Relaxed structures: P-4m2 AlInAs2(100) [zincblende (110)] on C2/c Li3TaO4(001)

3 cells of AlInAs2(100) on 2 of Li3TaO4(001), with [001] along [1-10]; the film is strained by +1.2% and −3.8% in the plane and +0.5% along its normal. The learned potential PET-MAD placed the film on the substrate, for up to three pairs of terminations. DFT then relaxed up to 6 Å on each side of the interface, with the rest of the substrate held and the rest of the film rigid, and the same atoms of each slab alone.

The interface (18 Al, 36 As, 18 In, 60 Li, 80 O and 20 Ta atoms), relaxed in r2SCAN+rVV10:
232
Lattice="5.9714 0 0 -0.0396 11.9427 0 0 0 60.48" pbc="T T F"
O 3.631 5.465 7.749
O 3.611 11.436 7.749
O 0.967 1.978 7.824
O 0.948 7.949 7.824
Li 5.227 0.831 7.954
Li 2.076 3.593 8.044
Li 5.207 6.803 7.954
Li 2.057 9.565 8.044
Li 5.08 4.143 8.054
Li 5.06 10.114 8.054
Ta 2.146 0.547 8.244
O 0.797 5.197 8.187
Ta 2.126 6.519 8.244
O 0.778 11.169 8.187
O 3.642 2.212 8.264
O 3.622 8.183 8.264
O 2.333 0.769 10.128
Li 0.748 2.277 10.076
O 5.16 3.726 10.123
O 2.314 6.741 10.128
Li 0.728 8.248 10.076
O 5.14 9.697 10.123
O 5.179 0.869 10.244
Ta 3.948 2.307 10.16
Li 0.451 5.229 10.198
O 5.159 6.841 10.244
Ta 3.929 8.278 10.16
Li 0.431 11.2 10.198
O 2.318 3.642 10.292
O 2.298 9.614 10.292
Li 3.829 5.285 10.37
Li 3.81 11.256 10.37
Li 2.15 0.758 12.196
Li 5.468 0.767 12.248
O 3.622 2.334 12.156
O 0.794 5.15 12.201
Li 2.13 6.729 12.196
Li 5.449 6.738 12.248
O 3.602 8.306 12.156
O 0.774 11.122 12.201
O 0.797 2.309 12.318
Ta 2.029 3.725 12.253
O 0.777 8.28 12.318
Ta 2.009 9.696 12.253
Li 5.204 3.742 12.366
O 3.643 5.137 12.357
Li 5.184 9.714 12.366
O 3.623 11.109 12.357
Li 3.721 2.259 14.214
O 2.324 3.819 14.218
Li 3.701 8.23 14.214
O 2.305 9.79 14.218
O 5.162 0.693 14.261
Li 0.752 1.988 14.309
Ta 3.718 5.433 14.317
O 5.142 6.665 14.261
Li 0.732 7.959 14.309
Ta 3.698 11.404 14.317
O 2.313 0.696 14.364
O 5.136 3.837 14.407
Li 0.727 5.316 14.397
O 2.294 6.667 14.364
O 5.117 9.809 14.407
Li 0.707 11.287 14.397
O 0.669 2.297 16.321
Li 2.236 3.648 16.287
O 3.798 5.127 16.278
O 0.65 8.268 16.321
Li 2.216 9.62 16.287
O 3.778 11.098 16.278
Li 2.231 1.005 16.375
O 3.792 2.3 16.424
Ta 5.217 3.532 16.368
Li 2.211 6.977 16.375
O 3.773 8.271 16.424
Ta 5.197 9.503 16.368
Li 5.233 0.734 16.471
O 0.639 5.145 16.466
Li 5.213 6.706 16.471
O 0.619 11.117 16.466
O 5.298 3.829 18.334
Li 3.733 5.22 18.329
O 5.278 9.8 18.334
Li 3.713 11.191 18.329
O 2.183 0.684 18.376
Li 3.472 2.25 18.425
Ta 0.935 5.227 18.432
O 2.163 6.656 18.376
Li 3.452 8.221 18.425
Ta 0.916 11.199 18.432
O 5.327 0.669 18.522
Li 0.829 2.236 18.513
O 2.175 3.807 18.48
O 5.307 6.641 18.522
Li 0.809 8.208 18.513
O 2.155 9.779 18.48
O 3.781 2.169 20.436
Li 5.127 3.74 20.403
O 0.63 5.307 20.393
O 3.761 8.14 20.436
Li 5.108 9.711 20.403
O 0.61 11.278 20.393
Ta 5.021 0.749 20.483
Li 2.484 3.726 20.491
O 3.774 5.292 20.539
Ta 5.001 6.72 20.483
Li 2.465 9.697 20.491
O 3.754 11.263 20.539
Li 2.223 0.756 20.586
O 0.658 2.147 20.582
Li 2.204 6.727 20.586
O 0.638 8.119 20.582
O 5.317 0.832 22.446
O 2.154 3.699 22.503
Li 0.722 5.239 22.464
O 5.289 6.802 22.456
Ta 0.712 8.419 22.545
O 2.144 9.647 22.49
Li 3.751 10.999 22.546
Li 0.719 11.24 22.481
O 2.169 0.884 22.649
Li 3.721 2.329 22.603
Ta 0.714 2.465 22.553
O 5.263 3.693 22.603
Li 3.714 5.022 22.58
Li 3.696 8.301 22.609
O 5.268 9.652 22.601
O 2.155 6.851 22.7
O 0.811 2.176 24.472
Li 2.284 3.704 24.518
Li 5.184 6.541 24.501
O 0.756 8.109 24.503
Li 2.301 9.797 24.452
O 3.628 11.29 24.511
Ta 2.282 0.614 24.613
Li 5.264 0.689 24.593
O 3.577 5.353 24.624
O 0.773 5.274 24.705
Ta 2.097 6.56 24.686
Li 5.192 9.945 24.662
O 0.854 11.245 24.692
O 3.655 2.157 24.821
Li 5.139 3.817 24.799
O 3.597 8.32 24.856
O 2.233 0.97 26.575
Li 3.677 5.362 26.609
O 2.326 6.934 26.611
Li 0.511 11.143 26.579
O 5.319 0.738 26.721
Ta 3.996 8.232 26.742
O 5.392 9.504 26.698
Ta 3.954 1.946 26.906
O 4.549 3.733 26.875
O 5.042 6.72 26.92
Li 0.702 7.853 27.099
Li 0.812 1.431 27.701
Li 5.798 4.994 27.676
Li 4.607 10.702 28.098
O 3.203 9.235 28.208
O 3.628 1.679 28.732
As 0.978 11.433 29.543
As 1.003 3.444 29.577
As 0.857 7.382 29.661
Al 2.291 9.353 29.749
Al 2.47 1.48 30.025
Al 2.062 5.45 30.348
In 5.445 3.421 31.749
In 5.499 11.411 31.73
In 5.41 7.532 31.842
As 3.727 9.488 31.79
As 3.833 1.425 32.015
As 3.833 5.458 31.968
As 1.017 3.476 33.899
As 1.031 7.473 33.928
Al 2.455 9.466 33.922
As 1.002 11.425 33.912
Al 2.433 1.485 33.999
Al 2.422 5.462 33.988
As 3.791 1.491 36.024
In 5.447 3.482 36.023
As 3.778 5.472 36.024
In 5.433 7.463 36.023
As 3.764 9.453 36.024
In 5.42 11.444 36.023
Al 2.464 1.487 38.104
As 1.054 3.473 38.102
Al 2.451 5.468 38.104
As 1.041 7.454 38.102
Al 2.438 9.449 38.104
As 1.028 11.435 38.102
As 3.791 1.491 40.184
In 5.447 3.482 40.183
As 3.778 5.472 40.184
In 5.433 7.463 40.183
As 3.764 9.453 40.184
In 5.42 11.444 40.183
Al 2.464 1.487 42.263
As 1.054 3.473 42.262
Al 2.451 5.468 42.263
As 1.041 7.454 42.262
Al 2.438 9.449 42.263
As 1.028 11.435 42.262
As 3.791 1.491 44.343
In 5.447 3.482 44.342
As 3.778 5.472 44.343
In 5.433 7.463 44.342
As 3.764 9.453 44.343
In 5.42 11.444 44.342
Al 2.464 1.487 46.423
As 1.054 3.473 46.421
Al 2.451 5.468 46.423
As 1.041 7.454 46.421
Al 2.438 9.449 46.423
As 1.028 11.435 46.421
As 3.76 1.487 48.518
In 5.43 3.481 48.471
As 3.747 5.468 48.518
In 5.417 7.462 48.471
As 3.734 9.449 48.518
In 5.403 11.443 48.471
As 1.048 3.472 50.569
As 1.035 7.453 50.569
As 1.022 11.434 50.569
Al 2.466 1.484 50.654
Al 2.452 5.465 50.654
Al 2.439 9.446 50.654
In 4.996 3.478 52.161
In 4.983 7.458 52.161
In 4.97 11.439 52.161
As 3.566 1.482 52.849
As 3.553 5.463 52.849
As 3.54 9.444 52.849

The strained slab of P-4m2 AlInAs2(100) [zincblende (110)] alone (18 Al, 36 As and 18 In atoms), relaxed in r2SCAN+rVV10:
72
Lattice="5.9714 0 0 -0.0396 11.9427 0 0 0 38.4" pbc="T T F"
As 0.896 3.643 7.504
As 0.883 7.624 7.504
As 0.87 11.605 7.504
Al 2.025 1.655 8.3
Al 2.012 5.636 8.3
Al 1.998 9.617 8.3
In 5.463 3.648 9.753
In 5.449 7.629 9.753
In 5.436 11.61 9.753
As 3.8 1.654 9.954
As 3.787 5.635 9.954
As 3.773 9.616 9.954
As 1.001 3.644 11.935
As 0.988 7.625 11.934
As 0.975 11.606 11.935
Al 2.429 1.657 12.008
Al 2.416 5.638 12.008
Al 2.403 9.619 12.008
As 3.772 1.655 14.055
In 5.428 3.647 14.054
As 3.759 5.636 14.055
In 5.415 7.628 14.054
As 3.746 9.617 14.055
In 5.402 11.608 14.054
Al 2.446 1.651 16.135
As 1.036 3.637 16.133
Al 2.433 5.632 16.135
As 1.023 7.618 16.133
Al 2.42 9.613 16.135
As 1.01 11.599 16.133
As 3.772 1.655 18.214
In 5.428 3.647 18.213
As 3.759 5.636 18.214
In 5.415 7.628 18.213
As 3.746 9.617 18.214
In 5.402 11.608 18.213
Al 2.446 1.651 20.294
As 1.036 3.637 20.293
Al 2.433 5.632 20.294
As 1.023 7.618 20.293
Al 2.42 9.613 20.294
As 1.01 11.599 20.293
As 3.772 1.655 22.374
In 5.428 3.647 22.373
As 3.759 5.636 22.374
In 5.415 7.628 22.373
As 3.746 9.617 22.374
In 5.402 11.608 22.373
Al 2.446 1.651 24.454
As 1.036 3.637 24.452
Al 2.433 5.632 24.454
As 1.023 7.618 24.452
Al 2.42 9.613 24.454
As 1.01 11.599 24.452
As 3.742 1.651 26.549
In 5.411 3.645 26.502
As 3.729 5.632 26.549
In 5.398 7.626 26.502
As 3.715 9.613 26.549
In 5.385 11.607 26.502
As 1.03 3.636 28.6
As 1.017 7.617 28.6
As 1.004 11.598 28.6
Al 2.447 1.648 28.684
Al 2.434 5.629 28.684
Al 2.421 9.61 28.684
In 4.978 3.642 30.191
In 4.964 7.622 30.191
In 4.951 11.603 30.191
As 3.548 1.646 30.88
As 3.534 5.627 30.88
As 3.521 9.608 30.88

The interface (18 Al, 36 As, 18 In, 60 Li, 80 O and 20 Ta atoms), relaxed in r2SCAN+rVV10:
232
Lattice="5.9714 0 0 -0.0396 11.9427 0 0 0 60.48" pbc="T T F"
O 5.022 3.635 7.812
O 5.002 9.607 7.812
O 2.512 0.967 7.856
O 2.492 6.938 7.856
Li 0.892 2.075 8.017
Li 0.873 8.047 8.017
Li 0.328 5.115 8.093
Li 3.65 5.215 8.064
Li 0.308 11.086 8.093
Li 3.63 11.186 8.064
O 5.27 0.812 8.222
O 5.251 6.783 8.222
Ta 3.943 2.138 8.286
O 2.321 3.66 8.299
Ta 3.923 8.109 8.286
O 2.301 9.632 8.299
Li 2.145 0.743 10.138
Li 2.125 6.714 10.138
Li 5.519 0.716 10.237
O 3.717 2.322 10.168
Ta 2.016 3.764 10.196
O 0.756 5.145 10.155
Li 5.5 6.687 10.237
O 3.697 8.293 10.168
Ta 1.996 9.735 10.196
O 0.736 11.117 10.155
O 0.841 2.291 10.291
O 3.627 5.139 10.328
O 0.821 8.263 10.291
O 3.607 11.11 10.328
Li 5.196 3.753 10.382
Li 5.176 9.725 10.382
O 5.167 0.674 12.234
Li 3.7 2.259 12.234
O 2.339 3.819 12.194
O 5.147 6.645 12.234
Li 3.681 8.23 12.234
O 2.319 9.79 12.194
O 2.316 0.697 12.35
Li 0.757 1.998 12.281
Ta 3.711 5.429 12.29
O 2.296 6.668 12.35
Li 0.737 7.97 12.281
Ta 3.691 11.4 12.29
O 5.144 3.833 12.389
Li 0.726 5.319 12.399
O 5.124 9.804 12.389
Li 0.706 11.29 12.399
O 0.669 2.297 14.297
Ta 5.217 3.532 14.344
Li 2.236 3.648 14.263
O 3.798 5.127 14.254
O 0.65 8.268 14.297
Ta 5.197 9.503 14.344
Li 2.216 9.62 14.263
O 3.778 11.098 14.254
Li 5.233 0.734 14.447
Li 2.231 1.005 14.351
O 3.792 2.3 14.4
O 0.639 5.145 14.443
Li 5.213 6.706 14.447
Li 2.211 6.977 14.351
O 3.773 8.271 14.4
O 0.619 11.117 14.443
O 5.298 3.829 16.31
Li 3.733 5.22 16.305
O 5.278 9.8 16.31
Li 3.713 11.191 16.305
O 2.183 0.684 16.352
Li 3.472 2.25 16.401
Ta 0.935 5.227 16.408
O 2.163 6.656 16.352
Li 3.452 8.221 16.401
Ta 0.916 11.199 16.408
O 5.327 0.669 16.498
Li 0.829 2.236 16.489
O 2.175 3.807 16.456
O 5.307 6.641 16.498
Li 0.809 8.208 16.489
O 2.155 9.779 16.456
O 3.781 2.169 18.412
Li 5.127 3.74 18.379
O 0.63 5.307 18.369
O 3.761 8.14 18.412
Li 5.108 9.711 18.379
O 0.61 11.278 18.369
Ta 5.021 0.749 18.459
Li 2.484 3.726 18.467
O 3.774 5.292 18.515
Ta 5.001 6.72 18.459
Li 2.465 9.697 18.467
O 3.754 11.263 18.515
Li 2.223 0.756 18.562
O 0.658 2.147 18.558
Li 2.204 6.727 18.562
O 0.638 8.119 18.558
O 5.318 0.831 20.425
Li 0.723 5.242 20.421
O 5.298 6.802 20.425
Li 0.703 11.213 20.421
Ta 0.74 2.445 20.524
O 2.164 3.677 20.468
Li 3.725 4.971 20.516
Ta 0.72 8.416 20.524
O 2.144 9.648 20.468
Li 3.705 10.942 20.516
O 2.158 0.849 20.614
Li 3.72 2.328 20.604
O 5.287 3.679 20.571
O 2.138 6.82 20.614
Li 3.701 8.299 20.604
O 5.267 9.651 20.571
Li 5.247 0.656 22.512
O 0.812 2.146 22.488
O 3.63 5.279 22.516
Li 5.196 6.643 22.489
O 0.79 8.117 22.482
O 3.63 11.282 22.537
Ta 2.241 0.57 22.578
Li 2.237 3.743 22.628
Li 5.206 3.98 22.57
O 0.789 5.285 22.628
Ta 2.202 6.529 22.585
Li 5.234 9.939 22.568
O 3.597 2.202 22.719
O 3.609 8.148 22.666
Li 2.199 9.683 22.679
O 0.801 11.269 22.653
Li 0.722 2.187 24.533
Li 3.8 5.238 24.485
O 2.313 6.808 24.508
O 5.162 9.645 24.5
Li 3.873 11.144 24.507
O 2.316 0.883 24.559
O 5.164 3.653 24.556
Li 0.746 8.158 24.608
Ta 3.908 8.262 24.638
O 5.153 0.815 24.704
Ta 3.957 2.236 24.694
Li 0.501 5.213 24.677
O 5.087 6.758 24.717
O 2.328 9.575 24.835
Li 0.623 11.105 24.793
O 2.32 3.81 24.885
Li 2.237 0.844 26.505
O 3.576 2.397 26.626
Li 5.394 6.624 26.609
O 3.724 8.386 26.621
O 0.518 4.979 26.733
O 0.647 8.152 26.742
Ta 1.926 3.718 26.773
O 1.355 11.143 26.841
O 0.877 2.202 26.931
Ta 2.003 9.373 26.909
Li 5.215 3.324 27.166
Li 0.182 0.465 27.678
Li 5.161 8.867 27.743
Li 1.344 6.248 28.052
O 2.742 4.744 28.21
O 2.31 9.159 28.745
As 4.937 6.979 29.566
As 4.929 10.934 29.59
As 5.093 2.941 29.696
Al 3.638 4.893 29.761
Al 3.47 8.966 30.037
Al 3.9 0.997 30.357
In 0.421 6.964 31.744
As 2.209 5.052 31.804
In 0.487 10.921 31.761
In 0.544 3.087 31.87
As 2.13 1.018 31.979
As 2.11 8.933 32.03
As 4.913 3.042 33.945
Al 3.48 5.032 33.937
As 4.919 6.998 33.926
As 4.917 10.988 33.912
Al 3.537 1.024 34.002
Al 3.513 8.992 34.013
As 2.181 1.036 36.038
In 0.512 3.026 36.037
As 2.168 5.017 36.038
In 0.499 7.007 36.037
As 2.154 8.998 36.038
In 0.485 10.988 36.037
Al 3.507 1.04 38.118
As 4.904 3.035 38.116
Al 3.494 5.021 38.118
As 4.891 7.016 38.116
Al 3.481 9.002 38.118
As 4.878 10.997 38.116
As 2.181 1.036 40.197
In 0.512 3.026 40.196
As 2.168 5.017 40.197
In 0.499 7.007 40.196
As 2.154 8.998 40.197
In 0.485 10.988 40.196
Al 3.507 1.04 42.277
As 4.904 3.035 42.276
Al 3.494 5.021 42.277
As 4.891 7.016 42.276
Al 3.481 9.002 42.277
As 4.878 10.997 42.276
As 2.181 1.036 44.357
In 0.512 3.026 44.356
As 2.168 5.017 44.357
In 0.499 7.007 44.356
As 2.154 8.998 44.357
In 0.485 10.988 44.356
Al 3.507 1.04 46.437
As 4.904 3.035 46.435
Al 3.494 5.021 46.437
As 4.891 7.016 46.435
Al 3.481 9.002 46.437
As 4.878 10.997 46.435
As 2.211 1.04 48.532
In 0.529 3.027 48.485
As 2.198 5.021 48.532
In 0.515 7.008 48.485
As 2.185 9.002 48.532
In 0.502 10.989 48.485
As 4.91 3.037 50.583
As 4.897 7.018 50.583
As 4.884 10.998 50.583
Al 3.506 1.043 50.667
Al 3.493 5.024 50.667
Al 3.48 9.005 50.667
In 0.962 3.031 52.174
In 0.949 7.012 52.174
In 0.936 10.993 52.174
As 2.406 1.046 52.863
As 2.393 5.027 52.863
As 2.379 9.007 52.863

The interface (18 Al, 36 As, 18 In, 60 Li, 80 O and 20 Ta atoms), relaxed in r2SCAN+rVV10:
232
Lattice="5.9714 0 0 -0.0396 11.9427 0 0 0 60.48" pbc="T T F"
O 2.512 0.967 7.819
O 5.022 3.635 7.775
O 2.492 6.938 7.819
O 5.002 9.607 7.775
Li 0.892 2.075 7.98
Li 3.65 5.215 8.026
Li 0.873 8.047 7.98
Li 3.63 11.186 8.026
Li 0.328 5.115 8.056
Li 0.308 11.086 8.056
O 5.27 0.812 8.184
Ta 3.943 2.138 8.248
O 5.251 6.783 8.184
Ta 3.923 8.109 8.248
O 2.321 3.66 8.262
O 2.301 9.632 8.262
Li 2.145 0.743 10.1
O 3.717 2.322 10.13
O 0.756 5.145 10.118
Li 2.125 6.714 10.1
O 3.697 8.293 10.13
O 0.736 11.117 10.118
Li 5.519 0.716 10.2
Ta 2.016 3.764 10.159
Li 5.5 6.687 10.2
Ta 1.996 9.735 10.159
O 0.841 2.291 10.254
Li 5.196 3.753 10.344
O 3.627 5.139 10.29
O 0.821 8.263 10.254
Li 5.176 9.725 10.344
O 3.607 11.11 10.29
O 5.167 0.674 12.197
Li 0.757 1.998 12.243
Li 3.7 2.259 12.196
O 2.339 3.819 12.156
O 5.147 6.645 12.197
Li 0.737 7.97 12.243
Li 3.681 8.23 12.196
O 2.319 9.79 12.156
O 2.316 0.697 12.312
Ta 3.711 5.429 12.253
O 2.296 6.668 12.312
Ta 3.691 11.4 12.253
O 5.144 3.833 12.352
Li 0.726 5.319 12.362
O 5.124 9.804 12.352
Li 0.706 11.29 12.362
Li 2.236 3.648 14.226
O 3.798 5.127 14.216
Li 2.216 9.62 14.226
O 3.778 11.098 14.216
Li 2.231 1.005 14.314
O 0.669 2.297 14.259
Ta 5.217 3.532 14.306
Li 2.211 6.977 14.314
O 0.65 8.268 14.259
Ta 5.197 9.503 14.306
Li 5.233 0.734 14.409
O 3.792 2.3 14.362
O 0.639 5.145 14.405
Li 5.213 6.706 14.409
O 3.773 8.271 14.362
O 0.619 11.117 14.405
O 2.183 0.684 16.315
O 5.298 3.829 16.272
Li 3.733 5.22 16.268
O 2.163 6.656 16.315
O 5.278 9.8 16.272
Li 3.713 11.191 16.268
Li 3.472 2.25 16.363
O 2.175 3.807 16.418
Ta 0.935 5.227 16.371
Li 3.452 8.221 16.363
O 2.155 9.779 16.418
Ta 0.916 11.199 16.371
O 5.327 0.669 16.461
Li 0.829 2.236 16.451
O 5.307 6.641 16.461
Li 0.809 8.208 16.451
Li 5.127 3.74 18.341
O 0.63 5.307 18.332
Li 5.108 9.711 18.341
O 0.61 11.278 18.332
Ta 5.021 0.749 18.422
O 3.781 2.169 18.375
Li 2.484 3.726 18.429
Ta 5.001 6.72 18.422
O 3.761 8.14 18.375
Li 2.465 9.697 18.429
Li 2.223 0.756 18.525
O 0.658 2.147 18.52
O 3.774 5.292 18.478
Li 2.204 6.727 18.525
O 0.638 8.119 18.52
O 3.754 11.263 18.478
O 5.318 0.831 20.387
O 2.164 3.677 20.43
Li 0.723 5.242 20.383
O 5.298 6.802 20.387
O 2.144 9.648 20.43
Li 0.703 11.213 20.383
Ta 0.74 2.445 20.486
O 5.287 3.679 20.533
Li 3.725 4.971 20.479
Ta 0.72 8.416 20.486
O 5.267 9.651 20.533
Li 3.705 10.942 20.479
O 2.158 0.849 20.576
Li 3.72 2.328 20.567
O 2.138 6.82 20.576
Li 3.701 8.299 20.567
Li 5.23 0.625 22.428
O 0.819 2.141 22.442
Li 5.2 6.653 22.441
Ta 2.231 0.538 22.53
Li 5.254 3.956 22.534
O 3.644 5.305 22.487
O 0.781 8.119 22.451
O 3.611 11.231 22.482
O 3.62 2.144 22.616
Li 2.264 3.717 22.607
O 0.796 5.306 22.609
Ta 2.214 6.545 22.551
Li 2.216 9.684 22.62
Li 5.166 9.873 22.556
O 0.776 11.241 22.583
O 3.587 8.14 22.699
Li 3.89 5.148 24.431
O 2.337 0.825 24.481
Li 0.771 2.155 24.537
O 5.19 3.633 24.522
O 2.272 6.829 24.526
Li 3.8 11.146 24.479
O 5.2 0.759 24.589
Ta 3.988 2.179 24.594
Li 0.472 5.243 24.627
Li 0.7 8.176 24.617
O 5.085 9.608 24.566
Li 0.425 11.172 24.598
O 2.448 3.742 24.696
O 5.108 6.749 24.744
Ta 3.884 8.167 24.722
O 2.298 9.718 24.804
O 3.634 2.155 26.479
O 0.849 5.154 26.538
Ta 2.046 3.727 26.572
O 3.535 8.274 26.63
O 0.62 11.127 26.555
Li 2.21 0.738 26.708
O 0.871 2.287 26.666
Li 2.069 6.796 26.747
Ta 1.906 9.793 26.686
Li 5.565 0.816 26.814
O 0.791 8.275 26.781
Li 5.61 6.711 26.889
Li 5.12 3.512 27.033
Li 5.01 9.72 27.029
O 3.221 10.936 27.533
O 3.351 4.463 27.718
As 5.455 1.825 29.43
As 5.734 5.835 29.527
As 5.764 9.815 29.564
In 3.947 11.641 29.613
In 4.005 3.949 29.779
In 4.271 7.822 30.108
Al 0.739 1.809 31.525
As 2.191 3.801 31.617
As 2.221 11.819 31.574
Al 0.853 5.825 31.686
As 2.255 7.83 31.704
Al 0.852 9.837 31.728
As 5.527 1.839 33.711
In 3.807 3.79 33.696
In 3.784 11.827 33.691
As 5.484 5.793 33.752
In 3.857 7.802 33.779
As 5.464 9.829 33.767
Al 0.863 1.835 35.809
As 2.26 3.83 35.808
Al 0.85 5.816 35.809
As 2.247 7.811 35.808
Al 0.837 9.797 35.809
As 2.233 11.792 35.808
As 5.508 1.831 37.889
In 3.839 3.821 37.888
As 5.495 5.812 37.889
In 3.826 7.802 37.888
As 5.482 9.793 37.889
In 3.813 11.783 37.888
Al 0.863 1.835 39.969
As 2.26 3.83 39.967
Al 0.85 5.816 39.969
As 2.247 7.811 39.967
Al 0.837 9.797 39.969
As 2.233 11.792 39.967
As 5.508 1.831 42.048
In 3.839 3.821 42.047
As 5.495 5.812 42.048
In 3.826 7.802 42.047
As 5.482 9.793 42.048
In 3.813 11.783 42.047
Al 0.863 1.835 44.128
As 2.26 3.83 44.127
Al 0.85 5.816 44.128
As 2.247 7.811 44.127
Al 0.837 9.797 44.128
As 2.233 11.792 44.127
As 5.508 1.831 46.208
In 3.839 3.821 46.207
As 5.495 5.812 46.208
In 3.826 7.802 46.207
As 5.482 9.793 46.208
In 3.813 11.783 46.207
Al 0.883 1.828 48.255
As 2.29 3.822 48.318
Al 0.87 5.809 48.255
As 2.277 7.802 48.318
Al 0.857 9.79 48.255
As 2.264 11.783 48.318
As 5.487 1.834 50.302
As 5.473 5.815 50.302
As 5.46 9.796 50.302
In 3.806 3.821 50.5
In 3.793 7.802 50.5
In 3.779 11.783 50.5
Al 1.275 1.83 51.967
Al 1.262 5.811 51.967
Al 1.249 9.792 51.967
As 2.392 3.826 52.742
As 2.379 7.807 52.742
As 2.366 11.788 52.742

The strained slab of P-4m2 AlInAs2(100) [zincblende (110)] alone (18 Al, 36 As and 18 In atoms), relaxed in r2SCAN+rVV10:
72
Lattice="5.9714 0 0 -0.0396 11.9427 0 0 0 38.4" pbc="T T F"
As 5.717 1.83 7.523
As 5.704 5.811 7.521
As 5.69 9.792 7.521
In 4.266 3.817 8.202
In 4.253 7.797 8.201
In 4.24 11.779 8.202
Al 0.847 1.831 9.718
Al 0.833 5.812 9.717
Al 0.82 9.793 9.717
As 2.248 3.824 9.797
As 2.234 7.805 9.796
As 2.222 11.786 9.796
As 5.524 1.828 11.853
In 3.838 3.814 11.895
As 5.51 5.809 11.853
In 3.825 7.795 11.894
As 5.497 9.79 11.853
In 3.812 11.776 11.895
Al 0.847 1.826 13.947
As 2.243 3.821 13.945
Al 0.833 5.807 13.947
As 2.23 7.802 13.945
Al 0.82 9.788 13.947
As 2.217 11.783 13.945
As 5.491 1.822 16.026
In 3.822 3.812 16.025
As 5.478 5.803 16.026
In 3.809 7.793 16.025
As 5.465 9.784 16.026
In 3.796 11.773 16.025
Al 0.847 1.826 18.106
As 2.243 3.821 18.105
Al 0.833 5.807 18.106
As 2.23 7.802 18.105
Al 0.82 9.788 18.106
As 2.217 11.783 18.105
As 5.491 1.822 20.186
In 3.822 3.812 20.185
As 5.478 5.803 20.186
In 3.809 7.793 20.185
As 5.465 9.784 20.186
In 3.796 11.773 20.185
Al 0.847 1.826 22.265
As 2.243 3.821 22.264
Al 0.833 5.807 22.265
As 2.23 7.802 22.264
Al 0.82 9.788 22.265
As 2.217 11.783 22.264
As 5.491 1.822 24.345
In 3.822 3.812 24.344
As 5.478 5.803 24.345
In 3.809 7.793 24.344
As 5.465 9.784 24.345
In 3.796 11.773 24.344
Al 0.867 1.819 26.392
Al 0.854 5.8 26.392
Al 0.84 9.781 26.392
As 2.274 3.812 26.456
As 2.261 7.793 26.456
As 2.247 11.774 26.456
As 5.47 1.825 28.439
As 5.457 5.806 28.439
As 5.444 9.787 28.439
In 3.789 3.812 28.638
In 3.776 7.793 28.638
In 3.763 11.774 28.638
Al 1.259 1.821 30.104
Al 1.246 5.802 30.104
Al 1.232 9.783 30.104
As 2.376 3.817 30.879
As 2.362 7.798 30.879
As 2.349 11.778 30.879
